Relaxed crystal structures

Sc5ZrN4 (C2/m), relaxed in r2SCAN:
{"group": "C2/m", "cell": {"a": 13.951, "b": 3.214, "c": 6.481, "beta": 103.47}, "sites": [["Sc", "2a", 0, 0, 0], ["Sc", "4i", 0.3332, 0, 0.6497], ["Sc", "4i", 0.3372, 0, 0.1848], ["Zr", "2c", 0, 0, 0.5], ["N", "4i", 0.1686, 0, 0.5874], ["N", "4i", 0.4996, 0, 0.2467]]}

Sc4TiN5 (I4/mmm), relaxed in r2SCAN:
{"group": "I4/mmm", "cell": {"a": 3.143, "c": 22.159}, "sites": [["Sc", "4e", 0, 0, 0.1994], ["Sc", "4e", 0, 0, 0.4021], ["Ti", "2a", 0, 0, 0], ["N", "2b", 0, 0, 0.5], ["N", "4e", 0, 0, 0.0952], ["N", "4e", 0, 0, 0.3009]]}

HfZr5N3 (C2/m), relaxed in r2SCAN:
{"group": "C2/m", "cell": {"a": 10.612, "b": 4.482, "c": 13.208, "beta": 111.22}, "sites": [["Hf", "4i", 0.4887, 0, 0.1298], ["Zr", "4i", 0.1566, 0, 0.7976], ["Zr", "4i", 0.8223, 0, 0.4639], ["Zr", "4i", 0.8449, 0, 0.9527], ["Zr", "4i", 0.1785, 0, 0.2854], ["Zr", "4i", 0.5112, 0, 0.6196], ["N", "4i", 0.0011, 0, 0.8748], ["N", "4i", 0.3358, 0, 0.2069], ["N", "4i", 0.6667, 0, 0.5415]]}

Sc3ZrN3 (I-43m), relaxed in r2SCAN:
{"group": "I-43m", "cell": {"a": 9.076}, "sites": [["Sc", "24g", 0.1254, 0.1254, 0.3859], ["Zr", "8c", 0.3688, 0.3688, 0.3688], ["N", "24g", 0.1253, 0.1253, 0.6272]]}
